Relaxed surfaces of MoB (I41/amd)

Miller indices refer to the conventional cell with roughly a = 3.1 Å, c = 17.0 Å. A slab's termination, or an adsorbate's site, needn't be the most stable one. Unless it was free, the lattice is the bulk crystal's, which may come from another functional.

A (112) slab (16 B and 16 Mo atoms), relaxed in r2SCAN:
32
Lattice="4.4059 0 0 0 8.7628 0 0 0 21.7839" pbc="T T F"
B 3.872 1.279 7.348
B 2.737 5.66 7.348
Mo 1.664 1.864 7.643
Mo 0.539 6.246 7.643
B 1.684 4.284 7.707
B 0.518 8.665 7.707
Mo 3.863 3.618 7.959
Mo 2.746 8 7.959
B 1.664 0.641 9.454
B 0.539 5.022 9.454
Mo 3.892 1.317 9.664
Mo 2.717 5.698 9.664
Mo 1.682 3.06 10.019
Mo 0.521 7.442 10.019
B 3.868 3.743 10.194
B 2.741 8.124 10.194
B 3.868 0.085 11.59
B 2.741 4.466 11.59
Mo 1.682 0.767 11.765
Mo 0.521 5.149 11.765
Mo 3.892 2.511 12.12
Mo 2.717 6.892 12.12
B 1.664 3.187 12.33
B 0.539 7.568 12.33
Mo 3.863 0.209 13.825
Mo 2.746 4.591 13.825
Mo 1.664 1.963 14.14
B 0.518 3.925 14.077
Mo 0.539 6.345 14.14
B 1.684 8.306 14.077
B 3.872 2.549 14.436
B 2.737 6.93 14.436

A (112) slab with H added as an adsorbate (32 B, 1 H and 32 Mo atoms), relaxed in r2SCAN with the first 32 atoms held:
65
Lattice="-8.8119 0 0 -4.4059 -8.7628 0 0 0 21.7839" pbc="T T F"
B -9.346 -7.484 6.098
B -4.94 -7.484 6.098
B -6.075 -3.103 6.098
B -1.669 -3.103 6.098
Mo -11.554 -6.899 6.393
Mo -7.148 -6.899 6.393
Mo -8.273 -2.517 6.393
Mo -3.867 -2.517 6.393
B -7.127 -4.479 6.457
B -2.721 -4.479 6.457
B -8.293 -0.097 6.457
B -3.887 -0.097 6.457
Mo -9.355 -5.144 6.709
Mo -4.949 -5.144 6.709
Mo -6.066 -0.763 6.709
Mo -1.66 -0.763 6.709
B -11.554 -8.122 8.204
B -7.148 -8.122 8.204
B -8.272 -3.741 8.204
B -3.867 -3.741 8.204
Mo -9.326 -7.446 8.414
Mo -4.92 -7.446 8.414
Mo -6.095 -3.065 8.414
Mo -1.689 -3.065 8.414
Mo -11.536 -5.703 8.769
Mo -7.13 -5.703 8.769
Mo -8.291 -1.321 8.769
Mo -3.885 -1.321 8.769
B -9.35 -5.02 8.944
B -4.944 -5.02 8.944
B -6.071 -0.638 8.944
B -1.665 -0.638 8.944
B -9.35 -8.682 10.336
B -4.945 -8.681 10.342
B -10.472 -4.303 10.337
B -6.069 -4.3 10.341
Mo -11.535 -7.993 10.515
Mo -7.133 -7.998 10.512
Mo -8.29 -3.613 10.513
Mo -3.884 -3.618 10.515
Mo -9.32 -6.256 10.87
Mo -4.926 -6.26 10.891
Mo -6.091 -1.874 10.871
Mo -1.685 -1.87 10.876
B -11.554 -5.579 11.092
B -7.149 -5.578 11.077
B -8.268 -1.197 11.079
B -3.865 -1.199 11.077
Mo -9.36 -8.553 12.566
Mo -4.958 -8.584 12.568
Mo -10.459 -4.173 12.569
Mo -6.075 -4.167 12.571
B -3.875 -4.827 12.739
B -8.293 -4.835 12.838
B -7.126 -0.476 12.771
B -2.727 -0.461 12.82
Mo -11.539 -6.804 12.907
Mo -7.168 -6.795 12.889
Mo -8.271 -2.43 12.889
Mo -3.87 -2.414 12.891
B -9.355 -6.207 13.187
B -4.947 -6.17 13.211
B -6.073 -1.84 13.182
B -1.676 -1.84 13.19
H -4.312 -7.063 14.004

A (112) slab with H added as an adsorbate (32 B, 1 H and 32 Mo atoms), relaxed in r2SCAN with the first 32 atoms held:
65
Lattice="-8.8119 0 0 -4.4059 -8.7628 0 0 0 21.7839" pbc="T T F"
B -9.346 -7.484 6.098
B -4.94 -7.484 6.098
B -6.075 -3.103 6.098
B -1.669 -3.103 6.098
Mo -11.554 -6.899 6.393
Mo -7.148 -6.899 6.393
Mo -8.273 -2.517 6.393
Mo -3.867 -2.517 6.393
B -7.127 -4.479 6.457
B -2.721 -4.479 6.457
B -8.293 -0.097 6.457
B -3.887 -0.097 6.457
Mo -9.355 -5.144 6.709
Mo -4.949 -5.144 6.709
Mo -6.066 -0.763 6.709
Mo -1.66 -0.763 6.709
B -11.554 -8.122 8.204
B -7.148 -8.122 8.204
B -8.272 -3.741 8.204
B -3.867 -3.741 8.204
Mo -9.326 -7.446 8.414
Mo -4.92 -7.446 8.414
Mo -6.095 -3.065 8.414
Mo -1.689 -3.065 8.414
Mo -11.536 -5.703 8.769
Mo -7.13 -5.703 8.769
Mo -8.291 -1.321 8.769
Mo -3.885 -1.321 8.769
B -9.35 -5.02 8.944
B -4.944 -5.02 8.944
B -6.071 -0.638 8.944
B -1.665 -0.638 8.944
B -9.352 -8.681 10.344
B -4.945 -8.679 10.342
B -10.477 -4.3 10.343
B -6.068 -4.3 10.341
Mo -11.542 -7.999 10.475
Mo -7.131 -7.992 10.509
Mo -8.289 -3.611 10.514
Mo -3.881 -3.612 10.511
Mo -9.338 -6.252 10.881
Mo -4.911 -6.255 10.885
Mo -6.089 -1.872 10.875
Mo -1.687 -1.876 10.876
B -11.557 -5.581 11.087
B -7.147 -5.579 11.072
B -8.273 -1.191 11.077
B -3.867 -1.191 11.085
Mo -9.365 -8.54 12.58
Mo -4.946 -8.549 12.576
Mo -10.477 -4.166 12.58
Mo -6.068 -4.171 12.575
B -8.293 -4.828 12.839
B -3.888 -4.831 12.833
B -2.729 -0.45 12.815
Mo -7.142 -6.792 12.888
Mo -8.275 -2.414 12.892
Mo -3.87 -2.415 12.894
B -7.132 -0.44 12.856
Mo -11.549 -6.798 12.974
B -9.337 -6.209 13.203
B -4.945 -6.206 13.206
B -6.078 -1.827 13.183
B -1.672 -1.826 13.187
H -11.696 -6.749 14.7

A (112) slab with N added as an adsorbate (32 B, 32 Mo and 1 N atoms), relaxed in r2SCAN with the first 32 atoms held:
65
Lattice="-8.8119 0 0 -4.4059 -8.7628 0 0 0 21.7839" pbc="T T F"
B -9.346 -7.484 6.098
B -4.94 -7.484 6.098
B -6.075 -3.103 6.098
B -1.669 -3.103 6.098
Mo -11.554 -6.899 6.393
Mo -7.148 -6.899 6.393
Mo -8.273 -2.517 6.393
Mo -3.867 -2.517 6.393
B -7.127 -4.479 6.457
B -2.721 -4.479 6.457
B -8.293 -0.097 6.457
B -3.887 -0.097 6.457
Mo -9.355 -5.144 6.709
Mo -4.949 -5.144 6.709
Mo -6.066 -0.763 6.709
Mo -1.66 -0.763 6.709
B -11.554 -8.122 8.204
B -7.148 -8.122 8.204
B -8.272 -3.741 8.204
B -3.867 -3.741 8.204
Mo -9.326 -7.446 8.414
Mo -4.92 -7.446 8.414
Mo -6.095 -3.065 8.414
Mo -1.689 -3.065 8.414
Mo -11.536 -5.703 8.769
Mo -7.13 -5.703 8.769
Mo -8.291 -1.321 8.769
Mo -3.885 -1.321 8.769
B -9.35 -5.02 8.944
B -4.944 -5.02 8.944
B -6.071 -0.638 8.944
B -1.665 -0.638 8.944
B -9.354 -8.692 10.328
B -4.948 -8.667 10.335
B -10.478 -4.303 10.337
B -6.067 -4.309 10.334
Mo -11.529 -7.986 10.522
Mo -7.146 -7.996 10.516
Mo -8.28 -3.613 10.501
Mo -3.881 -3.621 10.504
Mo -4.929 -6.261 10.888
Mo -9.337 -6.242 10.877
Mo -6.099 -1.886 10.865
Mo -1.677 -1.862 10.868
B -11.56 -5.58 11.121
B -7.157 -5.59 11.111
B -8.261 -1.168 11.091
B -3.86 -1.221 11.056
Mo -9.355 -8.633 12.581
Mo -4.962 -8.527 12.565
Mo -6.037 -4.172 12.562
Mo -10.474 -4.109 12.556
B -8.243 -4.738 12.714
B -7.149 -0.485 12.705
B -3.874 -4.873 12.76
B -2.698 -0.472 12.771
Mo -8.296 -2.398 12.889
Mo -3.866 -2.421 12.879
Mo -11.47 -6.783 12.972
Mo -7.25 -6.777 12.956
B -4.956 -6.236 13.19
B -6.087 -1.857 13.167
B -1.656 -1.803 13.195
B -9.362 -5.835 13.41
N -9.362 -7.136 13.938

A (112) slab with N added as an adsorbate (32 B, 32 Mo and 1 N atoms), relaxed in r2SCAN with the first 32 atoms held:
65
Lattice="-8.8119 0 0 -4.4059 -8.7628 0 0 0 21.7839" pbc="T T F"
B -9.346 -7.484 6.098
B -4.94 -7.484 6.098
B -6.075 -3.103 6.098
B -1.669 -3.103 6.098
Mo -11.554 -6.899 6.393
Mo -7.148 -6.899 6.393
Mo -8.273 -2.517 6.393
Mo -3.867 -2.517 6.393
B -7.127 -4.479 6.457
B -2.721 -4.479 6.457
B -8.293 -0.097 6.457
B -3.887 -0.097 6.457
Mo -9.355 -5.144 6.709
Mo -4.949 -5.144 6.709
Mo -6.066 -0.763 6.709
Mo -1.66 -0.763 6.709
B -11.554 -8.122 8.204
B -7.148 -8.122 8.204
B -8.272 -3.741 8.204
B -3.867 -3.741 8.204
Mo -9.326 -7.446 8.414
Mo -4.92 -7.446 8.414
Mo -6.095 -3.065 8.414
Mo -1.689 -3.065 8.414
Mo -11.536 -5.703 8.769
Mo -7.13 -5.703 8.769
Mo -8.291 -1.321 8.769
Mo -3.885 -1.321 8.769
B -9.35 -5.02 8.944
B -4.944 -5.02 8.944
B -6.071 -0.638 8.944
B -1.665 -0.638 8.944
B -9.352 -8.691 10.34
B -4.948 -8.685 10.323
B -10.473 -4.297 10.343
B -6.066 -4.302 10.333
Mo -11.528 -7.991 10.51
Mo -7.148 -8.002 10.517
Mo -8.291 -3.609 10.507
Mo -3.872 -3.625 10.491
Mo -4.919 -6.263 10.864
Mo -9.33 -6.248 10.864
Mo -6.079 -1.877 10.914
Mo -1.689 -1.875 10.88
B -11.554 -5.581 11.075
B -7.142 -5.583 11.065
B -8.253 -1.188 11.097
B -3.869 -1.193 11.13
Mo -4.967 -8.528 12.545
Mo -9.345 -8.544 12.636
Mo -10.477 -4.184 12.579
Mo -6.08 -4.202 12.558
B -7.209 -0.454 12.626
B -2.68 -0.46 12.674
B -3.895 -4.818 12.843
Mo -11.558 -6.792 12.894
Mo -7.161 -6.781 12.885
B -8.307 -4.83 12.863
Mo -8.286 -2.435 12.9
Mo -3.865 -2.397 12.963
B -9.35 -6.22 13.198
B -4.934 -6.215 13.183
B -1.653 -1.839 13.171
B -6.209 -1.847 13.437
N -5.082 -1.287 14.09

A (112) slab (32 B and 32 Mo atoms), relaxed in r2SCAN with the first 32 atoms held:
64
Lattice="-8.8119 0 0 -4.4059 -8.7628 0 0 0 21.7839" pbc="T T F"
B -9.346 -7.484 6.098
B -4.94 -7.484 6.098
B -6.075 -3.103 6.098
B -1.669 -3.103 6.098
Mo -11.554 -6.899 6.393
Mo -7.148 -6.899 6.393
Mo -8.273 -2.517 6.393
Mo -3.867 -2.517 6.393
B -7.127 -4.479 6.457
B -2.721 -4.479 6.457
B -8.293 -0.097 6.457
B -3.887 -0.097 6.457
Mo -9.355 -5.144 6.709
Mo -4.949 -5.144 6.709
Mo -6.066 -0.763 6.709
Mo -1.66 -0.763 6.709
B -11.554 -8.122 8.204
B -7.148 -8.122 8.204
B -8.272 -3.741 8.204
B -3.867 -3.741 8.204
Mo -9.326 -7.446 8.414
Mo -4.92 -7.446 8.414
Mo -6.095 -3.065 8.414
Mo -1.689 -3.065 8.414
Mo -11.536 -5.703 8.769
Mo -7.13 -5.703 8.769
Mo -8.291 -1.321 8.769
Mo -3.885 -1.321 8.769
B -9.35 -5.02 8.944
B -4.944 -5.02 8.944
B -6.071 -0.638 8.944
B -1.665 -0.638 8.944
B -9.351 -8.68 10.34
B -4.945 -8.68 10.34
B -10.475 -4.299 10.34
B -6.07 -4.299 10.34
Mo -11.536 -7.995 10.515
Mo -7.13 -7.995 10.515
Mo -8.29 -3.614 10.515
Mo -3.885 -3.614 10.515
Mo -9.327 -6.254 10.872
Mo -4.921 -6.254 10.872
Mo -6.094 -1.872 10.872
Mo -1.688 -1.873 10.872
B -11.552 -5.579 11.079
B -7.148 -5.579 11.08
B -8.274 -1.197 11.08
B -3.868 -1.197 11.079
Mo -9.354 -8.554 12.574
Mo -4.949 -8.554 12.574
Mo -10.471 -4.172 12.574
Mo -6.067 -4.173 12.573
B -8.293 -4.834 12.827
B -3.887 -4.835 12.821
B -7.129 -0.453 12.824
B -2.722 -0.453 12.824
Mo -11.554 -6.8 12.89
Mo -7.147 -6.798 12.891
Mo -8.273 -2.418 12.892
Mo -3.867 -2.418 12.89
B -9.344 -6.217 13.186
B -4.937 -6.215 13.186
B -6.077 -1.834 13.186
B -1.671 -1.834 13.186
